Relaxed structures: Imma Zn2SnO4(010) [spinel (110)] on F-43m InP(110)

1 cell of Zn2SnO4(010) on 2 of InP(110), with [100] along [001]; the film is strained by −1.6% and −3.9% in the plane and +2.5% along its normal. The learned potential PET-MAD placed the film on the substrate, for up to three pairs of terminations. DFT then relaxed up to 6 Å on each side of the interface, with the rest of the substrate held and the rest of the film rigid, and the same atoms of each slab alone.

The interface (22 In, 64 O, 22 P, 16 Sn and 32 Zn atoms), relaxed in r2SCAN+rVV10:
156
Lattice="0 5.886 0 -8.3241 0 0 0 0 60.48" pbc="T T F"
P -6.245 4.235 6.79
P -2.083 4.235 6.79
In -4.165 5.468 7.451
In -0.003 5.468 7.451
In -6.24 2.93 9.01
In -2.079 2.93 9.01
P -8.322 1.466 9.11
P -4.16 1.466 9.11
P -6.242 4.383 11.144
P -2.08 4.383 11.144
In -8.322 5.865 11.204
In -4.16 5.865 11.204
P -4.162 1.472 13.25
P 0 1.472 13.25
In -6.243 2.943 13.25
In -2.081 2.943 13.25
In -4.162 0 15.331
In 0 0 15.331
P -6.243 4.415 15.331
P -2.081 4.415 15.331
P -4.162 1.472 17.412
P 0 1.472 17.412
In -6.243 2.943 17.412
In -2.081 2.943 17.412
In -4.162 0 19.493
In 0 0 19.493
P -6.243 4.415 19.493
P -2.081 4.415 19.493
P -4.162 1.472 21.574
P 0 1.472 21.574
In -6.243 2.943 21.574
In -2.081 2.943 21.574
P -6.25 4.494 23.572
In -4.122 0.005 23.673
In -0.028 0.043 23.704
P -2.062 4.39 23.669
In -6.313 2.927 25.52
P -4.199 1.531 25.727
In -2.019 2.855 25.723
P -8.274 1.386 25.88
P -2.017 4.738 27.512
P -6.179 4.275 27.653
In -4.246 5.874 27.776
In -8.086 5.838 28.231
O -4.241 1.254 29.481
O -7.59 1.575 29.472
Sn -5.76 2.574 29.505
Sn -2.231 4.144 29.875
O -4.244 4.002 30.008
O -0.158 4.443 29.993
Zn -8.252 2.723 31.241
Zn -3.32 1.261 31.332
O -1.992 2.784 31.364
O -2.178 5.562 31.363
O -6.171 0.07 31.482
O -6.22 2.882 31.464
Zn -8.098 5.662 31.466
Zn -5.054 4.496 31.718
O -8.229 1.335 32.781
O -8.32 4.225 32.885
Sn -6.192 1.401 32.952
Sn -1.972 4.246 33.001
O -4.17 1.376 33.082
O -3.956 4.27 33.234
O -6.182 0.019 34.574
Zn -0.803 1.336 34.559
O -6.188 2.713 34.575
Zn -4.077 2.797 34.615
O -1.98 2.91 34.6
Zn -7.341 4.313 34.596
O -1.974 5.64 34.571
Zn -4.075 5.79 34.589
O -4.157 1.35 36.06
O -4.018 4.295 36.059
Sn -6.169 1.351 36.175
Sn -2.007 4.293 36.175
O -8.179 1.353 36.29
O -8.32 4.294 36.29
Zn -3.197 1.356 37.772
O -6.163 2.711 37.772
Zn -8.25 2.824 37.773
O -2.013 2.932 37.772
Zn -4.978 4.289 37.772
O -2.011 5.652 37.771
Zn -8.25 5.766 37.771
O -6.164 5.878 37.772
O -8.18 1.352 39.253
O -8.32 4.293 39.254
Sn -6.169 1.35 39.37
Sn -2.007 4.294 39.369
O -4.158 1.351 39.484
O -4.017 4.295 39.485
Zn -0.816 1.345 40.967
O -6.173 2.709 40.966
Zn -4.088 2.823 40.966
O -2.002 2.934 40.966
Zn -7.359 4.299 40.967
O -2.001 5.654 40.966
Zn -4.088 5.766 40.967
O -6.175 5.875 40.967
O -4.157 1.35 42.449
O -4.018 4.295 42.448
Sn -6.169 1.351 42.564
Sn -2.007 4.293 42.564
O -8.179 1.353 42.679
O -8.32 4.294 42.679
Zn -3.197 1.356 44.161
O -6.163 2.711 44.161
Zn -8.25 2.824 44.162
O -2.013 2.932 44.161
Zn -4.978 4.289 44.161
O -2.011 5.652 44.161
Zn -8.25 5.766 44.16
O -6.164 5.878 44.161
O -8.18 1.352 45.642
O -8.32 4.293 45.643
Sn -6.169 1.35 45.759
Sn -2.007 4.294 45.758
O -4.158 1.351 45.874
O -4.017 4.295 45.874
Zn -0.816 1.345 47.356
O -6.173 2.709 47.355
Zn -4.088 2.823 47.355
O -2.002 2.934 47.356
Zn -7.359 4.299 47.356
O -2.001 5.654 47.355
Zn -4.088 5.766 47.356
O -6.175 5.875 47.356
O -4.157 1.35 48.838
O -4.018 4.295 48.837
O -8.184 1.35 49.042
Sn -6.169 1.351 48.953
O -8.315 4.295 49.042
Sn -2.007 4.293 48.953
Zn -3.145 1.349 50.483
Zn -8.25 2.823 50.5
Zn -5.031 4.293 50.483
Zn -8.249 5.765 50.5
O -6.195 2.7 50.552
O -1.982 2.941 50.552
O -1.98 5.644 50.552
O -6.195 5.885 50.551
O -8.186 1.35 52.01
O -8.314 4.293 52.008
O -4.152 1.349 52.138
O -4.025 4.292 52.139
Sn -6.184 1.35 52.221
Sn -1.992 4.292 52.22
Zn -1.251 1.347 53.273
Zn -6.926 4.292 53.272
Zn -4.088 2.821 53.52
Zn -4.088 5.765 53.52
O -5.987 2.741 53.703
O -2.189 2.9 53.701
O -2.189 5.681 53.704
O -5.986 5.843 53.702

The strained slab of Imma Zn2SnO4(010) [spinel (110)] alone (64 O, 16 Sn and 32 Zn atoms), relaxed in r2SCAN+rVV10:
112
Lattice="0 5.886 0 -8.3241 0 0 0 0 38.4" pbc="T T F"
O -3.971 1.35 7.199
O -7.79 1.35 7.242
O -4.194 4.292 7.2
O -0.375 4.293 7.242
Sn -5.855 1.35 7.427
Sn -2.309 4.292 7.427
Zn -8.244 2.821 8.666
Zn -8.245 5.764 8.666
O -6.135 2.73 8.939
O -2.029 2.912 8.939
O -2.029 5.673 8.939
O -6.135 5.854 8.939
Zn -3.194 1.349 9.003
Zn -4.97 4.293 9.003
O -8.231 1.35 10.277
O -8.257 4.292 10.277
Sn -6.247 1.349 10.517
Sn -1.917 4.292 10.517
O -4.22 1.349 10.645
O -3.944 4.292 10.645
Zn -0.792 1.349 12.055
O -6.197 2.712 12.089
Zn -4.082 2.821 12.082
O -1.967 2.93 12.089
Zn -7.372 4.293 12.054
O -1.966 5.655 12.089
Zn -4.081 5.765 12.081
O -6.197 5.873 12.089
O -4.151 1.349 13.559
O -4.011 4.294 13.558
Sn -6.163 1.35 13.674
Sn -2.001 4.292 13.675
O -8.173 1.351 13.79
O -8.314 4.293 13.789
Zn -3.191 1.355 15.272
O -6.157 2.71 15.271
Zn -8.244 2.822 15.272
O -2.007 2.931 15.271
Zn -4.972 4.287 15.271
O -2.005 5.651 15.271
Zn -8.244 5.765 15.271
O -6.158 5.876 15.271
O -8.174 1.351 16.753
O -8.313 4.292 16.753
Sn -6.163 1.349 16.869
Sn -2.001 4.293 16.869
O -4.152 1.35 16.984
O -4.011 4.294 16.984
Zn -0.81 1.344 18.466
O -6.167 2.708 18.465
Zn -4.082 2.822 18.465
O -1.996 2.933 18.466
Zn -7.353 4.298 18.466
O -1.995 5.653 18.466
Zn -4.082 5.765 18.467
O -6.169 5.874 18.466
O -4.151 1.349 19.948
O -4.011 4.294 19.947
Sn -6.163 1.35 20.063
Sn -2.001 4.292 20.064
O -8.173 1.351 20.179
O -8.314 4.293 20.178
Zn -3.191 1.355 21.661
O -6.157 2.71 21.66
Zn -8.244 2.822 21.661
O -2.007 2.931 21.661
Zn -4.972 4.287 21.66
O -2.005 5.651 21.66
Zn -8.244 5.765 21.66
O -6.158 5.876 21.66
O -8.174 1.351 23.142
O -8.313 4.292 23.143
Sn -6.163 1.349 23.258
Sn -2.001 4.293 23.258
O -4.152 1.35 23.373
O -4.011 4.294 23.373
Zn -0.81 1.344 24.855
O -6.167 2.708 24.855
Zn -4.082 2.822 24.854
O -1.996 2.933 24.855
Zn -7.353 4.298 24.855
O -1.995 5.653 24.855
Zn -4.082 5.765 24.856
O -6.169 5.874 24.855
O -4.151 1.349 26.337
O -4.011 4.294 26.336
O -8.178 1.349 26.542
Sn -6.163 1.35 26.452
O -8.309 4.294 26.542
Sn -2.001 4.292 26.453
Zn -3.139 1.348 27.982
Zn -8.244 2.822 27.999
Zn -5.025 4.292 27.982
Zn -8.243 5.764 27.999
O -6.189 2.699 28.052
O -1.976 2.94 28.051
O -1.974 5.643 28.051
O -6.189 5.884 28.051
O -8.18 1.349 29.509
O -8.308 4.292 29.508
O -4.146 1.348 29.638
O -4.019 4.291 29.638
Sn -6.178 1.349 29.721
Sn -1.986 4.291 29.719
Zn -1.245 1.346 30.773
Zn -6.92 4.291 30.771
Zn -4.082 2.82 31.02
Zn -4.082 5.764 31.019
O -5.98 2.74 31.203
O -2.183 2.899 31.201
O -2.183 5.68 31.203
O -5.979 5.842 31.202

The interface (22 In, 64 O, 22 P, 16 Sn and 32 Zn atoms), relaxed in r2SCAN+rVV10:
156
Lattice="0 5.886 0 -8.3241 0 0 0 0 60.48" pbc="T T F"
P -6.245 4.235 6.702
P -2.083 4.235 6.702
In -4.165 5.468 7.363
In -0.003 5.468 7.363
In -6.24 2.93 8.923
In -2.079 2.93 8.923
P -8.322 1.466 9.023
P -4.16 1.466 9.023
P -6.242 4.383 11.056
P -2.08 4.383 11.056
In -8.322 5.865 11.117
In -4.16 5.865 11.117
P -4.162 1.472 13.163
P 0 1.472 13.163
In -6.243 2.943 13.163
In -2.081 2.943 13.163
In -4.162 0 15.244
In 0 0 15.244
P -6.243 4.415 15.244
P -2.081 4.415 15.244
P -4.162 1.472 17.325
P 0 1.472 17.325
In -6.243 2.943 17.325
In -2.081 2.943 17.325
In -4.162 0 19.406
In 0 0 19.406
P -6.243 4.415 19.406
P -2.081 4.415 19.406
P -4.162 1.472 21.487
P 0 1.472 21.487
In -6.243 2.943 21.487
In -2.081 2.943 21.487
P -6.26 4.434 23.543
In -0.002 0.04 23.597
P -2.057 4.417 23.567
In -4.152 5.862 23.553
P -4.172 1.54 25.57
In -6.269 2.95 25.603
In -2.072 2.934 25.645
P -8.322 1.46 25.735
In -4.074 5.848 27.499
In -8.309 5.55 27.59
P -2.109 4.326 27.738
P -6.119 4.369 27.683
O -4.159 0.115 29.725
O -8.131 0.05 29.755
O -8.134 3.108 29.817
Zn -6.134 3.086 29.767
O -4.201 2.88 29.851
Zn -3.006 4.336 29.927
Zn -6.124 0 29.959
Zn -0.743 1.604 30.307
O -6.135 1.525 31.237
Sn -4.099 1.527 31.284
Sn -8.267 4.459 31.301
O -6.249 4.467 31.317
O -1.937 4.474 31.507
O -2.105 1.506 31.553
O -4.112 0.176 32.921
O -8.269 3.107 32.945
O -8.263 5.822 32.922
Zn -2.035 0.037 32.998
Zn -7.084 1.526 32.965
O -4.102 2.866 32.952
Zn -2.034 3.002 33.004
Zn -5.245 4.456 32.991
O -2.101 1.516 34.444
O -1.944 4.467 34.442
Sn -4.115 1.519 34.534
Sn -8.253 4.466 34.532
O -6.122 1.52 34.658
O -6.249 4.465 34.666
Zn -6.187 0.05 36.133
O -4.101 0.162 36.134
Zn -1.134 1.526 36.134
O -4.1 2.881 36.134
Zn -6.187 2.994 36.135
O -8.274 3.102 36.134
Zn -2.915 4.459 36.134
O -8.272 5.823 36.133
O -6.116 1.523 37.615
O -6.256 4.463 37.616
Sn -4.106 1.52 37.732
Sn -8.267 4.464 37.731
O -2.095 1.521 37.846
O -1.954 4.466 37.847
Zn -2.025 0.051 39.329
O -4.112 0.159 39.329
Zn -7.077 1.516 39.328
O -4.11 2.88 39.328
Zn -2.025 2.993 39.328
O -8.263 3.105 39.328
Zn -5.296 4.469 39.329
O -8.262 5.824 39.328
O -2.094 1.52 40.811
O -1.954 4.466 40.81
Sn -4.105 1.521 40.926
Sn -8.268 4.463 40.926
O -6.116 1.523 41.041
O -6.257 4.464 41.041
Zn -6.187 0.05 42.522
O -4.101 0.162 42.523
Zn -1.134 1.526 42.523
O -4.1 2.881 42.523
Zn -6.187 2.994 42.524
O -8.274 3.102 42.523
Zn -2.915 4.459 42.523
O -8.272 5.823 42.523
O -6.116 1.523 44.004
O -6.256 4.463 44.005
Sn -4.106 1.52 44.121
Sn -8.267 4.464 44.12
O -2.095 1.521 44.236
O -1.954 4.466 44.236
Zn -2.025 0.051 45.718
O -4.112 0.159 45.718
Zn -7.077 1.516 45.718
O -4.11 2.88 45.717
Zn -2.025 2.993 45.717
O -8.263 3.105 45.717
Zn -5.296 4.469 45.718
O -8.262 5.824 45.717
O -2.094 1.52 47.2
O -1.954 4.466 47.199
Sn -4.105 1.521 47.315
Sn -8.268 4.463 47.315
O -6.116 1.523 47.43
O -6.257 4.464 47.43
Zn -6.187 0.049 48.908
O -4.074 0.157 48.898
Zn -1.156 1.52 48.937
O -4.073 2.883 48.898
Zn -6.186 2.994 48.909
O -8.3 3.1 48.898
Zn -2.893 4.464 48.937
O -8.3 5.827 48.898
O -6.054 1.52 50.346
O -6.319 4.462 50.348
Sn -4.026 1.52 50.476
Sn -0.023 4.463 50.475
O -2.039 1.521 50.706
O -2.01 4.464 50.705
O -4.129 0.132 52.049
Zn -7.071 1.52 51.997
O -4.13 2.908 52.049
O -8.246 3.074 52.049
Zn -5.303 4.463 51.999
O -8.244 5.85 52.048
Zn -2.024 0.051 52.319
Zn -2.026 2.993 52.317
Sn -4.408 1.519 53.563
Sn -7.967 4.462 53.563
O -2.471 1.521 53.732
O -1.579 4.465 53.732
O -6.293 1.524 53.791
O -6.082 4.465 53.793

The strained slab of Imma Zn2SnO4(010) [spinel (110)] alone (64 O, 16 Sn and 32 Zn atoms), relaxed in r2SCAN+rVV10:
112
Lattice="0 5.886 0 -8.3241 0 0 0 0 38.4" pbc="T T F"
O -4.289 0.143 7.199
O -4.289 2.923 7.198
O -8.079 3.087 7.199
O -8.079 5.867 7.198
Zn -6.184 0.062 7.391
Zn -6.184 3.005 7.392
Zn -0.694 1.534 7.629
Zn -3.351 4.476 7.629
Sn -4.087 1.534 8.676
Sn -8.281 4.477 8.676
O -6.119 1.534 8.771
O -6.249 4.477 8.771
O -2.09 1.534 8.886
O -1.954 4.477 8.886
O -4.078 0.184 10.344
O -4.078 2.884 10.343
O -8.289 3.128 10.344
O -8.289 5.827 10.343
Zn -2.022 0.063 10.398
Zn -7.128 1.534 10.43
Zn -2.022 3.006 10.398
Zn -5.239 4.477 10.429
O -2.092 1.535 11.849
O -1.952 4.477 11.849
Sn -4.105 1.534 11.94
Sn -8.263 4.478 11.939
O -6.111 1.536 12.082
O -6.256 4.478 12.082
Zn -6.184 0.064 13.544
O -4.098 0.176 13.545
Zn -1.131 1.541 13.545
O -4.097 2.896 13.545
Zn -6.184 3.008 13.545
O -8.271 3.116 13.545
Zn -2.912 4.473 13.545
O -8.269 5.837 13.544
O -6.114 1.537 15.026
O -6.253 4.478 15.027
Sn -4.103 1.535 15.143
Sn -8.265 4.478 15.142
O -2.092 1.535 15.257
O -1.951 4.48 15.258
Zn -2.022 0.065 16.74
O -4.109 0.173 16.739
Zn -7.074 1.53 16.739
O -4.107 2.894 16.739
Zn -2.022 3.007 16.739
O -8.26 3.119 16.739
Zn -5.293 4.484 16.739
O -8.259 5.838 16.739
O -2.091 1.534 18.221
O -1.952 4.48 18.221
Sn -4.103 1.535 18.337
Sn -8.265 4.478 18.337
O -6.113 1.537 18.452
O -6.254 4.478 18.452
Zn -6.184 0.064 19.933
O -4.098 0.176 19.934
Zn -1.131 1.541 19.934
O -4.097 2.896 19.934
Zn -6.184 3.008 19.934
O -8.271 3.116 19.934
Zn -2.912 4.473 19.934
O -8.269 5.837 19.933
O -6.114 1.537 21.415
O -6.253 4.478 21.416
Sn -4.103 1.535 21.532
Sn -8.265 4.478 21.531
O -2.092 1.535 21.646
O -1.951 4.48 21.647
Zn -2.022 0.065 23.129
O -4.109 0.173 23.129
Zn -7.074 1.53 23.128
O -4.107 2.894 23.128
Zn -2.022 3.007 23.128
O -8.26 3.119 23.128
Zn -5.293 4.484 23.129
O -8.259 5.838 23.128
O -2.091 1.534 24.611
O -1.952 4.48 24.61
Sn -4.103 1.535 24.726
Sn -8.265 4.478 24.726
O -6.113 1.537 24.841
O -6.254 4.478 24.841
Zn -6.184 0.063 26.319
O -4.072 0.171 26.309
Zn -1.153 1.535 26.348
O -4.07 2.897 26.308
Zn -6.183 3.008 26.32
O -8.298 3.114 26.309
Zn -2.89 4.478 26.348
O -8.297 5.841 26.309
O -6.051 1.534 27.757
O -6.316 4.476 27.759
Sn -4.024 1.534 27.886
Sn -0.02 4.477 27.886
O -2.037 1.535 28.116
O -2.007 4.478 28.116
Zn -7.068 1.534 29.408
Zn -5.3 4.477 29.41
O -4.126 0.146 29.46
O -4.127 2.922 29.459
O -8.243 3.088 29.46
O -8.242 5.864 29.459
Zn -2.021 0.066 29.73
Zn -2.023 3.007 29.727
Sn -4.405 1.533 30.974
Sn -7.964 4.476 30.973
O -2.469 1.535 31.142
O -1.576 4.479 31.143
O -6.29 1.538 31.202
O -6.079 4.479 31.204
